Relaxed structures: Pnma TiSi(110) on P21/c La2SiO5(10-1)

2 cells of TiSi(110) on 1 of La2SiO5(10-1), with [1-10] along [010]; the film is strained by +0.8% and −2.9% in the plane and +0.8% along its normal. The learned potential PET-MAD placed the film on the substrate, for up to three pairs of terminations. DFT then relaxed up to 6 Å on each side of the interface, with the rest of the substrate held and the rest of the film rigid, and the same atoms of each slab alone.

The strained slab of Pnma TiSi(110) alone (32 Si and 32 Ti atoms), relaxed in r2SCAN+rVV10:
64
Lattice="7.5015 0 0 0 9.6815 0 0 0 25.6" pbc="T T F"
Ti 1.337 4.022 6.895
Ti 1.337 8.863 6.895
Si 0.449 1.608 6.996
Si 0.449 6.449 6.996
Si 3.779 4.195 7.231
Si 3.779 9.035 7.231
Ti 2.919 1.67 7.907
Ti 2.919 6.511 7.907
Ti 5.925 0.433 8.296
Ti 5.925 5.274 8.296
Si 5.141 2.793 8.531
Si 5.141 7.633 8.531
Si 0.861 0.374 8.993
Si 0.861 5.215 8.993
Ti 0.072 2.851 9.364
Ti 0.072 7.692 9.364
Ti 3.029 4.105 9.831
Ti 3.029 8.945 9.831
Si 2.224 1.761 10.314
Si 2.224 6.602 10.314
Si 5.478 4.146 10.53
Si 5.478 8.986 10.53
Ti 4.687 1.664 10.977
Ti 4.687 6.505 10.977
Ti 0.137 0.403 11.431
Ti 0.137 5.244 11.431
Si 6.847 2.75 11.854
Si 6.847 7.591 11.854
Si 2.609 0.328 12.149
Si 2.609 5.169 12.149
Ti 1.812 2.819 12.577
Ti 1.812 7.66 12.577
Ti 4.769 4.097 13.027
Ti 4.769 8.938 13.027
Si 3.978 1.749 13.464
Si 3.978 6.59 13.464
Si 7.227 4.168 13.724
Si 7.227 9.008 13.724
Ti 6.443 1.668 14.143
Ti 6.443 6.509 14.143
Ti 1.868 0.409 14.618
Ti 1.868 5.249 14.618
Si 1.089 2.772 15.045
Si 1.089 7.612 15.045
Si 4.324 0.308 15.278
Si 4.324 5.149 15.278
Ti 3.525 2.821 15.757
Ti 3.525 7.662 15.757
Ti 6.478 4.072 16.181
Ti 6.478 8.913 16.181
Si 5.692 1.713 16.584
Si 5.692 6.553 16.584
Si 1.39 4.134 17.047
Si 1.39 8.974 17.047
Ti 0.632 1.663 17.264
Ti 0.632 6.503 17.264
Ti 3.602 0.422 17.672
Ti 3.602 5.262 17.672
Si 2.76 2.761 18.356
Si 2.76 7.601 18.356
Si 6.113 0.474 18.562
Si 6.113 5.315 18.562
Ti 5.222 2.907 18.672
Ti 5.222 7.748 18.672

The interface (24 La, 60 O, 44 Si and 32 Ti atoms), relaxed in r2SCAN+rVV10:
160
Lattice="7.5015 0 0 0 9.6815 0 0 0 46.08" pbc="T T F"
O 0.63 5.784 7.131
O 3.933 2.327 7.406
O 2.765 9.475 7.558
O 5.666 4.455 7.683
O 6.577 9.468 7.785
La 2.704 4.431 7.972
La 0.912 8.067 8.052
Si 6.987 5.23 8.172
Si 3.107 1.221 8.265
La 6.189 2.09 8.448
La 4.736 8.185 8.466
O 2.886 6.65 8.752
O 1.835 1.996 8.867
O 6.573 6.587 9.023
O 0.354 4.16 9.078
O 4.261 0.769 9.384
O 3.221 4.271 10.253
O 7.186 0.875 10.553
O 0.989 8.155 10.552
O 5.615 2.994 10.719
O 4.704 7.979 10.809
La 1.105 2.954 11.064
La 2.807 6.578 11.196
Si 4.332 3.73 11.345
Si 0.565 9.488 11.417
La 6.574 6.623 11.555
La 4.902 0.577 11.687
O 1.84 0.545 12.047
O 0.968 5.253 11.962
O 3.47 2.673 12.247
O 4.744 5.077 12.177
O 6.971 8.917 12.506
O 0.531 2.815 13.443
O 4.032 9.059 13.702
O 2.757 6.654 13.772
O 5.646 1.493 13.907
O 6.553 6.493 13.989
La 2.596 1.499 14.277
La 0.935 5.102 14.39
Si 6.917 2.261 14.523
Si 3.166 8.004 14.61
La 4.686 5.163 14.743
La 6.347 8.767 14.856
O 2.802 3.772 15.144
O 1.895 8.772 15.226
O 0.281 1.207 15.431
O 6.508 3.611 15.361
O 4.281 7.45 15.69
O 3.22 1.348 16.627
O 7.221 7.592 16.887
O 0.994 5.188 16.956
O 5.607 0.027 17.092
O 4.699 5.026 17.174
La 1.155 0.032 17.461
La 2.816 3.636 17.575
Si 4.335 0.794 17.708
Si 0.585 6.538 17.794
La 6.566 3.696 17.927
La 4.905 7.3 18.041
O 0.948 2.306 18.328
O 1.856 7.306 18.41
O 4.744 2.144 18.546
O 3.47 9.422 18.616
O 6.971 5.984 18.875
O 0.531 9.563 19.812
O 4.071 6.093 20.036
O 2.788 3.695 20.147
O 6.556 3.533 20.335
O 5.648 8.258 20.314
La 2.602 8.219 20.636
La 0.947 2.153 20.738
Si 6.922 9.025 20.928
Si 3.192 5.063 20.954
La 4.723 2.247 21.132
La 6.362 5.837 21.215
O 2.856 0.817 21.543
O 1.915 5.878 21.48
O 6.518 0.69 21.778
O 0.303 7.973 21.82
O 4.293 4.522 22.06
O 3.186 7.996 23.037
O 7.331 4.645 23.067
O 0.946 2.16 23.249
O 5.564 6.657 23.463
O 4.661 2.178 23.7
La 1.224 6.696 23.787
La 2.88 0.674 23.902
Si 0.748 3.63 23.94
Si 4.433 7.62 24.069
O 2.18 4.319 24.215
La 6.612 0.899 24.456
La 4.699 4.45 24.468
O 4.863 9.085 24.581
O 0.486 8.633 24.914
O 7.19 3.304 25.188
O 3.683 6.713 25.22
Si 1.461 1.193 26.613
Si 0.939 5.919 26.721
Ti 0.597 8.372 26.795
Ti 0.472 3.452 26.996
Ti 3.446 6.968 27.216
Ti 3.479 2.229 27.626
Si 2.698 4.569 27.656
Si 2.811 9.356 27.693
Si 6.008 6.929 27.845
Si 5.938 2.081 27.947
Ti 5.124 4.558 28.577
Ti 5.169 9.403 28.578
Ti 0.599 0.986 28.99
Ti 0.578 5.811 29.138
Si 7.258 3.468 29.421
Si 7.301 8.304 29.356
Si 3.081 5.927 29.631
Si 3.06 1.04 29.725
Ti 2.261 3.427 30.083
Ti 2.246 8.259 30.109
Ti 5.231 2.148 30.541
Ti 5.251 6.989 30.496
Si 4.415 4.514 31.01
Si 4.434 9.324 31.017
Si 0.201 2.086 31.272
Si 0.181 6.957 31.3
Ti 6.899 4.588 31.708
Ti 6.901 9.428 31.696
Ti 2.355 1.016 32.158
Ti 2.355 5.857 32.158
Si 1.574 3.509 32.593
Si 1.574 8.35 32.593
Si 4.834 1.097 32.867
Si 4.834 5.938 32.867
Ti 4.043 3.445 33.303
Ti 4.043 8.286 33.303
Ti 6.983 2.175 33.735
Ti 6.983 7.016 33.735
Si 6.19 4.51 34.173
Si 6.19 9.351 34.173
Si 1.941 2.078 34.426
Si 1.941 6.919 34.426
Ti 1.137 4.587 34.912
Ti 1.137 9.428 34.912
Ti 4.094 1.011 35.334
Ti 4.094 5.852 35.334
Si 3.304 3.484 35.725
Si 3.304 8.325 35.725
Si 6.568 1.088 36.028
Si 6.568 5.929 36.028
Ti 5.756 3.437 36.469
Ti 5.756 8.277 36.469
Ti 1.189 2.205 36.831
Ti 1.189 7.045 36.831
Si 0.388 4.584 37.515
Si 0.388 9.425 37.515
Si 3.564 2.177 37.755
Si 3.564 7.018 37.755
Ti 2.892 4.632 37.888
Ti 2.892 9.473 37.888
Ti 5.705 1.019 38.369
Ti 5.705 5.859 38.369
Si 5.034 3.461 39.018
Si 5.034 8.302 39.018

The strained slab of Pnma TiSi(110) alone (32 Si and 32 Ti atoms), relaxed in r2SCAN+rVV10:
64
Lattice="7.5015 0 0 0 9.6815 0 0 0 25.6" pbc="T T F"
Si 1.284 1.041 6.5
Si 1.284 5.882 6.5
Ti 0.598 3.414 7.137
Ti 0.598 8.255 7.137
Ti 3.419 2.187 7.61
Ti 3.419 7.028 7.61
Si 2.754 4.561 7.726
Si 2.754 9.401 7.726
Si 5.923 2.109 7.989
Si 5.923 6.95 7.989
Ti 5.112 4.573 8.671
Ti 5.112 9.414 8.671
Ti 0.562 0.977 9.022
Ti 0.562 5.818 9.022
Si 7.242 3.473 9.477
Si 7.242 8.314 9.477
Si 3.02 1.029 9.773
Si 3.02 5.87 9.773
Ti 2.225 3.399 10.165
Ti 2.225 8.24 10.165
Ti 5.194 2.137 10.605
Ti 5.194 6.977 10.605
Si 4.383 4.48 11.099
Si 4.383 9.321 11.099
Si 0.162 2.064 11.33
Si 0.162 6.905 11.33
Ti 6.861 4.561 11.772
Ti 6.861 9.402 11.772
Ti 2.313 0.993 12.23
Ti 2.313 5.834 12.23
Si 1.533 3.487 12.665
Si 1.533 8.327 12.665
Si 4.792 1.074 12.938
Si 4.792 5.915 12.938
Ti 4.001 3.422 13.374
Ti 4.001 8.263 13.374
Ti 6.941 2.153 13.806
Ti 6.941 6.994 13.806
Si 6.148 4.488 14.245
Si 6.148 9.329 14.245
Si 1.9 2.056 14.498
Si 1.9 6.896 14.498
Ti 1.095 4.565 14.983
Ti 1.095 9.406 14.983
Ti 4.053 0.989 15.406
Ti 4.053 5.829 15.406
Si 3.262 3.462 15.796
Si 3.262 8.302 15.796
Si 6.527 1.066 16.1
Si 6.527 5.906 16.1
Ti 5.715 3.414 16.54
Ti 5.715 8.255 16.54
Ti 1.147 2.182 16.902
Ti 1.147 7.023 16.902
Si 0.347 4.561 17.586
Si 0.347 9.402 17.586
Si 3.523 2.155 17.827
Si 3.523 6.995 17.827
Ti 2.851 4.609 17.96
Ti 2.851 9.45 17.96
Ti 5.663 0.996 18.44
Ti 5.663 5.837 18.44
Si 4.992 3.439 19.09
Si 4.992 8.279 19.09
